Relaxed structures: amorphous SiO2/HfO2 with an oxide layer of 75% Nd and 25% Ta

Each slab has the added oxide between SiO2 below and HfO2 above. Learned potentials melted, quenched and relaxed it. DFT then relaxed only its middle, for up to 12 steps.

A slab (Hf24Nd6O110Si24Ta2), relaxed in r2SCAN:
166
Lattice="10.5 0 0 0 10.5 0 0 0 30" pbc="T T F"
O 7.487 4.775 5.393
O 4.785 4.361 5.502
O 6.222 2.207 5.665
O 9.976 4.324 5.827
O 2.153 3.563 5.862
O 9.567 6.902 5.858
Si 6.265 3.812 5.951
O 1.538 8.068 6.078
O 0.274 1.742 6.152
Si 8.825 5.439 6.156
O 9.984 9.557 6.247
O 6.051 10.086 6.225
O 8.296 1.01 6.319
Si 0.625 3.317 6.396
Si 3.409 4.463 6.385
O 2.889 5.972 6.407
O 4.306 8.141 6.482
Si 6.728 1.001 6.649
Si 10.488 8.053 6.596
Si 9.77 0.587 6.74
Si 2.859 7.511 6.847
Si 5.507 8.925 7.228
O 6.395 3.799 7.572
O 8.242 5.737 7.642
O 6.797 7.999 7.666
O 3.838 4.085 7.919
O 0.604 3.731 7.951
O 0.049 7.833 8.248
O 9.853 0.628 8.347
O 6.477 1.127 8.277
O 2.609 7.785 8.431
Si 7.15 6.618 8.46
O 4.895 9.647 8.547
Si 5.287 4.387 8.581
O 5.663 5.964 8.647
Si 5.274 0.571 9.182
O 3.954 1.542 9.174
Si 1.273 8.204 9.255
Si 0.923 3.369 9.532
O 1.236 9.777 9.593
Si 0.055 0.405 9.798
O 7.764 6.997 9.876
O 0.803 1.84 9.968
O 2.452 3.649 10.1
O 5.129 3.72 10.088
Si 3.759 2.715 10.287
O 10.361 4.292 10.355
O 1.164 7.334 10.605
O 5.88 0.593 10.664
O 9.634 0.092 11.041
Si 7.539 6.87 11.46
O 3.981 2.023 11.744
O 5.972 6.362 11.722
Si 9.9 4.744 11.83
O 8.383 5.434 11.803
Si 5.184 0.897 12.109
O 3.159 6.455 12.074
Si 1.592 6.903 12.1
O 8.043 8.06 12.306
Nd 6.454 4.015 12.548
O 0.569 5.653 12.483
O 9.513 3.415 12.707
O 4.866 9.949 12.672
Si 4.634 6.471 12.782
O 6.221 1.782 13
Nd 8.876 9.984 13.097
O 1.33 8.078 13.156
O 4.837 5.056 13.535
O 4.815 7.777 13.645
Si 5.223 9.277 14.245
Si 9.146 3.041 14.267
O 1.926 10.406 14.277
O 8.697 1.534 14.436
O 6.857 9.627 14.416
Si 1.208 8.946 14.555
O 7.79 3.962 14.709
O 10.152 9.232 14.848
O 4.593 0.197 14.891
O 8.8 6.785 15.073
O 10.21 3.8 15.215
Nd 6.389 1.475 15.448
O 3.598 2.589 15.567
Ta 2.816 0.882 15.687
O 2.07 8.237 15.731
O 5.142 8.446 15.903
Ta 8.879 5.3 16.012
Nd 1.893 3.99 16.368
Nd 7.411 8.45 16.445
O 1.26 1.586 16.523
O 7.159 0.15 16.979
O 10.457 5.471 17.071
Hf 3.552 7.97 17.073
O 3.486 10.419 17.127
O 3.061 5.945 17.192
O 7.536 5.869 17.216
Nd 0.182 0.248 18.463
O 4.875 7.069 18.563
O 8.569 9.14 18.612
O 5.409 1.579 18.735
O 1.895 3.942 18.716
O 2.494 8.867 18.677
O 8.808 1.4 18.758
O 8.84 4.03 18.861
O 5.471 9.485 18.89
Hf 7.111 0.305 19.041
O 2.099 1.237 19.004
O 5.439 4.441 19.008
Hf 0.133 5.17 19.11
Hf 3.825 0.27 19.168
Hf 7.284 5.369 19.242
Hf 3.608 5.534 19.2
O 1.591 6.423 19.593
O 9.238 6.502 19.557
Hf 1.948 2.662 20.433
Hf 8.924 2.656 20.41
Hf 5.415 2.872 20.4
O 6.988 6.973 20.398
Hf 5.338 8.119 20.365
Hf 8.761 8.232 20.387
O 0.159 1.609 20.527
Hf 2.051 8.121 20.473
O 7.115 1.684 20.63
O 3.788 1.673 20.731
O 0.173 9.073 20.65
O 3.585 4.176 20.828
O 3.737 6.896 20.76
O 0.176 4.145 20.864
O 7.214 4.195 20.902
O 3.666 9.491 20.881
O 7.169 9.498 20.858
O 1.916 3.031 22.543
O 5.419 3.028 22.541
O 8.914 3.03 22.54
O 1.921 8.281 22.547
O 5.414 8.279 22.541
O 8.915 8.279 22.544
O 1.916 0.309 22.739
O 5.414 0.307 22.74
O 8.916 0.306 22.738
O 1.917 5.559 22.738
O 5.417 5.556 22.735
O 8.917 5.558 22.738
Hf 0.166 4.446 23.025
Hf 3.666 4.444 23.024
Hf 7.165 4.444 23.024
Hf 0.166 9.696 23.028
Hf 3.665 9.694 23.029
Hf 7.164 9.695 23.026
Hf 1.916 1.782 24.128
Hf 5.416 1.782 24.128
Hf 8.915 1.782 24.125
Hf 1.918 7.03 24.13
Hf 5.417 7.031 24.126
Hf 8.917 7.031 24.129
O 0.163 3.078 24.499
O 3.667 3.077 24.5
O 7.166 3.079 24.502
O 7.167 5.886 24.55
O 0.165 8.327 24.503
O 3.669 8.326 24.506
O 7.163 8.328 24.5
O 0.165 0.637 24.552
O 3.664 0.635 24.554
O 7.166 0.636 24.55
O 0.167 5.885 24.552
O 3.668 5.883 24.55

A slab (Hf24Nd6O110Si24Ta2), relaxed in r2SCAN:
166
Lattice="10.5 0 0 0 10.5 0 0 0 30" pbc="T T F"
O 8.751 1.072 5.411
O 0.899 1.515 5.528
O 9.747 3.645 5.619
O 7.981 8.925 5.689
O 6.188 0.344 5.889
O 3.649 1.097 5.943
O 9.071 6.394 5.895
Si 9.928 2.061 5.999
Si 7.746 10.481 6.128
O 7.373 4.471 6.267
Si 8.949 4.845 6.4
Si 2.13 1.106 6.526
Si 8.864 7.868 6.57
O 10.311 8.581 6.649
Si 5.07 1.144 6.741
O 5.533 2.681 6.907
O 1.906 10.106 7.103
Si 6.373 3.944 7.418
O 9.815 1.931 7.628
O 8.029 0.079 7.734
O 2.064 2.247 7.66
O 5.334 5.141 7.759
Si 0.784 9.171 7.786
O 9.45 4.824 7.957
O 8.181 7.773 8.055
O 4.922 0.519 8.241
O 1.421 7.861 8.472
Si 9.256 0.728 8.567
O 7.304 3.575 8.712
O 10.433 10.126 8.798
O 3.167 4.187 8.908
Si 4.35 5.271 9.027
Si 2.384 2.801 9.123
O 3.718 6.763 9.107
Si 8.522 4.528 9.258
Si 8.001 7.503 9.598
Si 2.303 7.307 9.732
Si 4.764 0.975 9.822
O 3.408 1.847 9.927
O 8.108 5.928 9.901
O 9.111 1.379 10.024
O 1.068 2.77 10.09
O 6.548 7.879 10.161
O 6.011 1.783 10.473
O 9.326 3.902 10.506
O 4.884 4.911 10.498
O 9.089 8.352 10.461
O 2.513 8.678 10.627
Si 10.089 2.505 10.679
O 1.745 6.173 10.707
O 4.577 10.239 10.838
Si 3.727 9.109 11.573
Si 6.275 7.556 11.743
O 4.689 7.838 11.823
Nd 3.172 4.905 11.945
Si 6.434 2.037 12.043
Si 9.009 8.557 12.066
O 10.066 2.063 12.259
O 7.507 0.85 12.446
O 7.246 3.357 12.388
O 6.503 6.138 12.377
O 7.442 8.486 12.514
O 9.663 9.936 12.603
O 9.865 7.3 12.675
Si 9.036 0.907 12.944
O 5.064 1.945 12.938
O 3.281 9.419 13.126
O 2.486 2.972 13.236
Nd 8.137 5.094 13.313
O 0.383 5.117 13.539
O 2.106 7.149 13.618
Si 0.517 6.719 13.709
O 4.28 4.728 14.028
Si 3.246 8.204 14.22
Ta 4.059 2.594 14.435
O 4.643 7.367 14.371
O 9.243 1.289 14.486
Nd 0.617 2.985 14.539
Si 5.016 5.867 14.916
O 10.484 7.299 15.123
O 6.593 5.611 15.167
O 3.476 1.037 15.374
O 5.547 2.914 15.493
O 9.151 4.569 15.634
O 2.997 8.763 15.722
O 2.477 3.454 15.865
O 0.704 0.551 16.275
O 4.269 5.907 16.406
Nd 9.052 10.47 16.452
Hf 9.774 6.151 16.589
Hf 2.458 10.478 16.69
Nd 6.987 3.93 16.867
O 8.51 7.795 17.029
O 8.217 1.955 17.225
Hf 2.994 4.595 17.336
O 1.081 5.844 17.405
Nd 4.56 7.785 17.932
O 4.88 3.766 17.988
O 2.315 8.842 18.28
O 8.941 5.614 18.429
O 6.561 8.904 18.372
O 3.15 0.741 18.478
O 9.461 0.074 18.736
O 6.341 6.274 18.721
Ta 7.896 7.499 18.841
O 3.084 6.156 18.896
O 6.207 1.141 19.02
O 2.558 3.468 19.004
Hf 1.315 7.256 19.072
Hf 8.403 1.832 19.212
Hf 4.447 2.166 19.175
O 9.89 7.851 19.192
O 7.447 3.652 19.565
O 9.953 2.978 19.75
O 4.472 8.891 20.018
Hf 9.524 4.768 20.206
Hf 2.719 10.021 20.244
Hf 6.207 9.983 20.231
Hf 2.958 4.779 20.447
Hf 6.147 4.962 20.352
O 7.9 8.679 20.429
Hf 9.915 9.618 20.431
O 0.938 5.67 20.55
O 1.292 8.528 20.643
O 4.617 3.534 20.655
O 0.963 0.533 20.79
O 4.356 0.798 20.838
O 7.927 5.994 20.827
O 8.019 0.696 20.869
O 4.494 6.049 20.907
O 2.714 4.786 22.476
O 6.215 4.788 22.473
O 9.722 4.794 22.478
O 2.716 10.038 22.471
O 6.22 10.037 22.472
O 9.714 10.043 22.473
O 2.717 2.064 22.668
O 6.219 2.064 22.667
O 9.717 2.071 22.664
O 2.717 7.313 22.67
O 6.219 7.314 22.668
O 9.719 7.319 22.667
Hf 0.965 0.953 22.953
Hf 4.466 0.951 22.955
Hf 7.969 0.951 22.957
Hf 0.967 6.201 22.962
Hf 4.467 6.2 22.959
Hf 7.969 6.202 22.958
Hf 2.716 3.536 24.059
Hf 6.218 3.535 24.057
Hf 9.718 3.537 24.059
Hf 2.718 8.787 24.056
Hf 6.219 8.787 24.056
Hf 9.718 8.789 24.057
O 0.967 4.83 24.438
O 4.466 4.829 24.431
O 7.965 4.829 24.429
O 0.966 10.082 24.426
O 4.467 10.079 24.428
O 7.966 10.08 24.432
O 0.965 2.387 24.483
O 4.468 2.387 24.481
O 7.969 2.388 24.485
O 0.967 7.641 24.486
O 4.468 7.638 24.482
O 7.969 7.638 24.484

A slab (Hf24Nd6O110Si24Ta2), relaxed in r2SCAN:
166
Lattice="10.5 0 0 0 10.5 0 0 0 30" pbc="T T F"
O 8.5 3.417 5.115
O 6.526 1.433 5.633
Si 7.221 2.867 6.034
O 3.839 0.305 6.203
O 5.876 3.805 6.247
Si 9.366 3.855 6.504
Si 5.399 0.698 6.599
O 0.466 3.497 6.724
O 9.153 5.465 6.657
O 6.089 9.77 6.867
O 1.533 9.385 7.054
O 3.312 3.668 7.347
Si 2.679 0.043 7.35
O 8.234 2.994 7.386
O 7.688 7.738 7.445
O 1.906 1.447 7.582
Si 1.785 3.06 7.649
Si 4.943 3.433 7.558
O 5.182 1.82 7.79
Si 8.811 6.591 7.777
O 10.291 7.312 7.97
Si 6.584 8.789 8.034
Si 1.046 8.331 8.233
O 5.672 4.279 8.738
O 2.461 7.602 8.676
O 5.242 8.067 8.657
O 3.459 9.999 8.696
O 8.081 5.749 8.975
O 1.367 3.552 9.146
O 7.314 9.8 9.083
Si 3.756 8.474 9.228
O 0.505 9.265 9.447
Si 6.736 5.095 9.678
Si 1.683 4.109 10.609
O 5.902 6.219 10.563
Si 7.603 10.091 10.664
O 7.332 4.113 10.829
O 1.181 5.635 10.781
O 3.637 8.44 10.822
O 9.212 10.341 10.779
O 6.778 0.979 10.895
O 3.286 3.97 10.856
Si 10.298 9.145 10.863
O 9.915 7.582 11.13
O 0.997 3.187 11.759
Si 0.115 6.274 11.85
O 7.384 9.093 11.898
O 9.482 5.132 12.02
O 5.095 2.523 12.12
Si 5.794 1.078 12.157
Si 4.072 3.745 12.245
Si 8 4.597 12.226
Si 5.727 6.306 12.192
O 4.741 10.373 12.198
Si 4.115 8.896 12.295
O 0.486 9.503 12.285
O 4.741 5.116 12.696
O 7.158 5.869 12.842
O 5.096 7.687 12.774
O 1.808 1.068 12.988
Si 1.541 2.638 13.181
O 8.06 3.321 13.199
O 0.745 6.541 13.29
O 2.844 9.098 13.289
O 3.024 3.351 13.448
Si 1.529 10.044 13.426
O 6.694 0.98 13.515
Nd 8.817 9.561 13.783
Si 7.612 2.144 14.217
O 0.679 3.111 14.447
O 8.877 1.271 14.676
O 0.603 9.983 14.747
Nd 0.576 5.385 15.219
O 6.653 2.903 15.296
O 3.085 5.628 15.341
O 9.079 7.94 15.316
O 3.004 1.172 15.512
Nd 3.557 3.35 16.053
O 2.869 8.807 16.058
O 5.341 7.34 16.161
Nd 0.09 1.684 16.374
Ta 3.574 7.056 16.442
Si 3.159 10.417 16.514
O 8.179 5.377 16.761
Nd 0.273 8.642 16.843
Ta 7.249 3.801 16.926
O 1.498 3.834 16.953
Nd 7.465 7.836 16.984
O 8.661 2.665 17.139
O 1.343 6.566 17.064
O 8.86 10.057 17.139
O 5.33 4.363 17.16
O 4.625 10.459 17.178
O 1.694 0.067 17.325
O 3.647 6.52 18.281
O 9.473 7.174 18.541
Hf 1.632 5.173 18.648
O 10.479 1.476 18.837
O 6.794 1.245 18.885
O 7.017 3.988 18.944
O 3.355 4.101 18.938
O 6.786 6.52 18.898
O 6.81 9.199 18.868
O 3.319 1.372 18.997
O 10.29 4.41 19.009
Hf 8.568 0.126 19.06
Hf 5.129 5.223 19.143
O 3.271 9.284 19.102
O 10.484 9.451 19.076
Hf 5.049 0.116 19.19
Hf 8.575 5.477 19.334
Hf 1.631 0.189 19.435
O 1.497 6.836 20.004
Hf 10.363 2.82 20.436
Hf 10.237 7.985 20.418
Hf 6.878 2.576 20.499
Hf 3.318 2.735 20.497
O 4.931 6.773 20.546
Hf 3.224 7.903 20.466
Hf 6.748 7.949 20.48
O 8.653 1.581 20.605
O 5.095 1.561 20.726
O 1.605 4.115 20.827
O 5.151 4.086 20.842
O 8.537 9.334 20.802
O 1.564 1.604 20.862
O 8.587 4.091 20.936
O 8.552 6.771 20.861
O 5.136 9.316 20.897
O 1.566 9.252 20.996
O 3.329 2.934 22.577
O 6.826 2.938 22.58
O 10.332 2.941 22.576
O 3.331 8.185 22.568
O 6.83 8.189 22.573
O 10.33 8.191 22.576
O 3.332 0.212 22.771
O 6.832 0.217 22.765
O 10.332 0.217 22.763
O 3.33 5.46 22.764
O 6.832 5.464 22.767
O 10.329 5.468 22.774
Hf 1.577 4.349 23.059
Hf 5.08 4.345 23.058
Hf 8.581 4.351 23.061
Hf 1.581 9.599 23.055
Hf 5.082 9.599 23.055
Hf 8.582 9.6 23.055
Hf 3.331 1.683 24.161
Hf 6.832 1.682 24.161
Hf 10.332 1.684 24.157
Hf 3.332 6.933 24.152
Hf 6.832 6.936 24.156
Hf 10.331 6.938 24.162
O 1.577 2.976 24.533
O 5.076 2.978 24.537
O 8.583 2.976 24.531
O 1.583 8.228 24.527
O 5.08 8.227 24.526
O 8.58 8.23 24.529
O 1.58 0.534 24.584
O 5.084 0.536 24.582
O 8.582 0.534 24.583
O 1.583 5.787 24.585
O 5.081 5.786 24.578
O 8.579 5.788 24.59

A slab (Hf24Nd6O110Si24Ta2), relaxed in r2SCAN:
166
Lattice="10.5 0 0 0 10.5 0 0 0 29" pbc="T T F"
O 8.848 3.365 5.033
O 1.021 2.878 5.053
O 9.662 0.844 5.184
O 3.728 3.622 5.219
O 1.872 5.429 5.24
O 8.934 8.699 5.181
O 8.555 5.945 5.263
O 5.6 1.878 5.521
O 6.349 4.383 5.515
Si 10.038 2.383 5.573
Si 2.183 3.877 5.649
Si 7.954 4.515 5.78
O 3.03 7.819 5.867
Si 8.817 10.15 5.916
Si 5.149 3.364 5.967
Si 9.135 7.288 5.982
O 4.617 9.996 6.036
O 7.244 10.468 6.032
Si 1.817 6.752 6.195
O 0.26 7.228 6.16
Si 5.798 0.552 6.412
Si 4.233 8.568 6.702
O 5.679 7.827 6.897
O 10.024 2.492 7.201
O 2.139 3.711 7.27
O 8.223 7.359 7.341
O 8.171 4.303 7.395
O 9.385 9.998 7.417
O 4.959 3.397 7.595
O 2.187 6.271 7.707
O 5.723 0.973 7.994
Si 9.48 3.697 8.143
Si 6.803 7.678 8.066
O 0.044 4.913 8.246
O 3.749 8.803 8.216
O 1.15 9.013 8.214
Si 1.66 4.864 8.302
Si 10.202 9.527 8.698
Si 5.409 2.37 8.757
O 6.456 6.356 8.95
O 6.902 8.915 9.078
Si 2.481 8.874 9.2
O 6.698 2.741 9.595
O 9.402 8.481 9.644
O 10.369 0.31 9.676
O 1.64 2.143 9.711
O 9.131 3.343 9.686
O 2.436 4.555 9.695
O 4.21 2.428 9.841
O 2.711 7.58 10.166
O 2.349 10.144 10.225
Si 2.816 3.086 10.277
Si 7.953 8.787 10.341
Si 1.183 0.78 10.441
Si 6.579 6.22 10.545
Si 7.789 3.335 10.627
O 7.252 4.85 11.027
O 5.063 6.316 11.137
O 7.496 7.422 11.166
O 7.834 10.053 11.246
Si 3.576 6.974 11.377
O 2.781 3.022 11.91
O 0.931 1.174 12.004
O 7.893 2.557 12
O 2.859 5.781 12.163
O 10.14 6.36 12.254
O 3.847 8.094 12.527
Si 1.558 2.437 12.838
Nd 7.361 0.652 13.047
O 0.546 3.646 13.213
Hf 1.114 5.734 13.267
Nd 8.577 6.868 13.746
Si 3.031 8.482 13.898
O 8.682 9.209 13.928
O 3.075 10.089 13.852
Nd 4.699 5.575 13.974
O 6.266 7.275 13.965
O 1.621 7.72 14.007
O 2.077 1.938 14.282
O 2.743 5.282 14.797
Si 3.154 0.859 14.857
O 8.756 1.247 14.857
O 4.642 1.508 14.905
O 10.396 5.835 14.934
O 7.75 4.666 15.007
O 6.369 10.115 15.087
O 3.886 7.881 15.177
Nd 9.798 3.509 15.296
Ta 8.84 9.99 15.609
Hf 5.921 8.196 15.659
O 0.179 9.961 15.853
O 2.732 0.37 16.331
O 5.821 6.025 16.302
O 7.873 8.215 16.327
Nd 1.712 6.551 16.368
Hf 5.716 0.964 16.599
O 1.054 4.051 16.65
O 7.021 2.677 16.787
Ta 7.039 4.653 16.83
O 7.74 0.215 17.188
O 4.247 2.414 17.426
O 5.208 9.471 17.431
O 8.775 4.987 17.524
Hf 1.19 10.422 17.535
O 3.405 5.379 17.792
O 10.032 1.508 17.907
Hf 2.472 3.617 17.852
O 2.194 8.677 18.083
O 9.951 8.96 18.077
O 2.155 1.657 18.593
Hf 8.008 1.666 18.633
O 6.259 4.519 18.627
O 0.724 6.446 18.63
Nd 7.647 8.697 18.655
O 6.052 1.182 18.82
O 5.671 7.341 19.024
Hf 4.063 8.663 19.011
Hf 9.875 5.162 19.25
Hf 4.246 1.735 19.34
Hf 4.706 5.532 19.318
O 0.963 3.806 19.374
Hf 0.425 8.285 19.541
Hf 0.4 1.864 19.671
O 0.855 10.347 19.688
O 8.882 3.219 19.773
O 8.42 0.151 19.861
O 3.659 3.608 19.852
O 3.294 7.023 19.94
O 8.994 7.019 19.852
O 3.67 10.396 19.898
O 4.721 1.741 21.506
O 9.968 1.738 21.487
O 4.719 5.239 21.506
O 9.968 5.233 21.491
O 4.721 8.735 21.505
O 9.969 8.739 21.489
O 2.193 1.737 21.694
O 7.439 1.734 21.69
O 2.194 5.234 21.696
O 7.439 5.236 21.684
O 2.195 8.739 21.695
O 7.44 8.734 21.681
Hf 3.311 3.485 21.992
Hf 8.557 3.486 21.969
Hf 3.312 6.987 21.989
Hf 8.559 6.985 21.969
Hf 3.309 10.488 21.988
Hf 8.557 10.485 21.968
Hf 0.716 1.735 23.077
Hf 5.976 1.733 23.088
Hf 0.72 5.232 23.079
Hf 5.976 5.235 23.085
Hf 0.72 8.736 23.076
Hf 5.977 8.732 23.084
O 9.926 3.484 23.444
O 9.927 6.986 23.443
O 9.924 10.491 23.442
O 1.868 3.482 23.513
O 4.681 3.489 23.465
O 7.124 3.486 23.502
O 1.866 6.985 23.506
O 4.68 6.986 23.465
O 7.125 6.985 23.5
O 1.865 10.485 23.509
O 4.68 10.488 23.46
O 7.123 10.479 23.502

A slab (Hf24Nd6O110Si24Ta2), relaxed in r2SCAN:
166
Lattice="10.5 0 0 0 10.5 0 0 0 30" pbc="T T F"
O 0.058 4.29 5.404
O 0.013 8.662 5.396
O 9.067 2.102 5.512
O 8.322 10.027 5.474
O 1.52 6.485 5.646
O 8.272 7.332 5.669
O 2.578 8.879 5.735
O 6.614 1.457 5.793
O 2.605 4.09 5.769
O 8.034 4.657 5.866
Si 9.034 8.709 6.045
Si 8.101 0.973 6.148
Si 9.26 3.594 6.073
Si 1.323 4.971 6.143
Si 1.286 8.006 6.124
O 4.821 10.1 6.159
O 4.25 2.17 6.253
O 4.728 7.453 6.29
Si 5.319 1.043 6.649
O 4.949 4.838 6.591
Si 3.943 8.838 6.586
Si 3.852 3.66 6.681
Si 8.076 6.075 6.673
Si 5.199 6.271 7.296
O 6.773 6.34 7.557
O 9.481 3.463 7.69
O 1.049 8.034 7.737
O 9.126 8.83 7.67
O 8.233 0.871 7.771
O 1.112 4.947 7.771
O 9.29 6.03 7.754
O 5.707 0.946 8.239
O 3.523 3.583 8.241
O 3.565 8.89 8.165
Si 10.117 4.784 8.394
O 4.507 6.543 8.743
Si 10.39 8.672 8.672
Si 7.152 0.854 8.99
O 1.491 1.993 9.018
O 0.325 10.156 9.057
Si 2.902 2.696 9.412
Si 4.032 7.957 9.428
O 4.075 1.653 9.948
O 7.403 10.039 9.884
Si 0.716 0.894 9.983
O 7.238 2.105 10.009
O 10.141 4.635 9.966
O 10.16 7.74 9.954
O 5.27 8.621 10.212
O 2.914 7.811 10.619
O 7.651 7.612 10.765
O 1.93 0.368 10.944
O 10.027 1.327 10.941
O 2.942 3.467 10.912
Si 6.703 8.94 10.853
Si 9.192 7.575 11.224
Si 4.173 2.448 11.364
Si 9.541 4.579 11.446
Si 7.14 2.673 11.525
O 8.05 4.024 11.538
O 5.566 3.123 11.76
O 9.5 6.13 11.954
Si 2.822 7.847 12.254
Si 2.423 0.446 12.443
O 0.099 3.769 12.374
O 9.538 8.616 12.402
O 6.66 9.437 12.379
O 3.792 1.372 12.559
O 7.541 1.719 12.736
Nd 9.355 0.426 12.912
O 1.676 6.908 12.885
O 2.596 9.388 12.883
O 4.173 7.383 13.048
O 1.355 1.078 13.497
Ta 0.853 3.359 14.039
O 2.712 3.475 14.116
Nd 10.064 7.122 14.198
Nd 5.621 8.817 14.267
O 7.885 5.942 14.388
O 5.05 4.529 14.483
Nd 3.124 5.862 14.534
O 9.949 2.29 14.812
O 0.668 5.015 14.794
O 10.031 9.716 14.981
O 4.159 10.389 14.98
Nd 4.581 2.183 15.052
Ta 6.581 5.148 15.369
Nd 1.902 10.223 15.516
O 5.263 6.835 15.641
O 1.754 7.615 15.601
O 6.962 3.275 15.672
O 7.259 8.488 16.098
O 7.483 0.602 16.338
O 2.498 1.825 16.361
Hf 8.704 2.384 16.378
O 9.802 7.572 16.583
Hf 8.891 9.551 16.662
Si 0.875 7.512 16.959
O 9.139 4.088 17.194
O 6.816 5.568 17.307
O 4.972 1.814 17.411
O 9.804 0.979 17.517
Hf 5.992 7.493 17.45
O 1.142 8.989 17.665
O 1.215 6.276 17.927
O 5.363 9.414 17.939
Hf 6.409 0.756 18.104
O 4.357 6.62 18.207
Hf 2.99 2.015 18.252
O 7.745 2.313 18.521
O 8.33 9.442 18.645
Hf 7.815 4.417 18.715
O 3.097 0.026 18.928
O 3.702 3.785 18.921
O 1.196 2.432 19.006
O 8.713 6.326 19.093
Hf 9.878 1.832 19.44
Hf 0.11 5.669 19.475
Hf 1.643 9.206 19.588
Hf 3.859 5.535 19.71
O 6.341 7.861 19.735
O 9.537 3.927 19.769
Hf 4.686 9.254 19.873
O 5.827 0.456 20.083
O 6.225 4.592 20.128
Hf 8.318 8.068 20.063
O 0.431 0.158 20.236
O 3.082 7.864 20.151
O 0.211 7.69 20.27
O 1.887 5.149 20.435
O 8.095 1.7 21.294
O 2.994 10.032 21.45
O 0.086 2.292 21.529
O 10.237 5.593 21.675
O 7.975 6.631 21.683
O 8.148 9.462 21.739
O 4.559 5.846 21.799
O 5.463 9.22 21.881
Hf 1.066 4.014 22.045
Hf 6.492 0.566 22.148
Hf 1.352 0.669 22.081
Hf 6.05 4.327 22.066
O 5.356 2.405 22.221
Hf 0.958 7.276 22.302
O 0.5 9.245 22.417
O 2.379 2.565 22.572
Hf 6.63 7.749 22.828
Hf 9.05 2.25 22.991
O 7.683 3.746 23.113
O 1.994 5.471 23.051
Hf 8.838 5.558 23.208
Hf 3.838 9.385 23.284
Hf 9.223 9.529 23.45
O 6.56 5.821 23.515
O 2.542 7.799 23.51
O 10.371 0.801 23.601
O 10.146 3.939 23.634
Hf 3.848 6.058 23.614
O 7.872 0.707 23.656
Hf 3.965 2.156 23.654
O 9.922 7.218 23.694
O 2.643 0.448 23.814
O 5.156 0.466 23.774
O 4.927 7.771 24.047
O 4.296 4.106 24.129
O 7.689 8.507 24.221
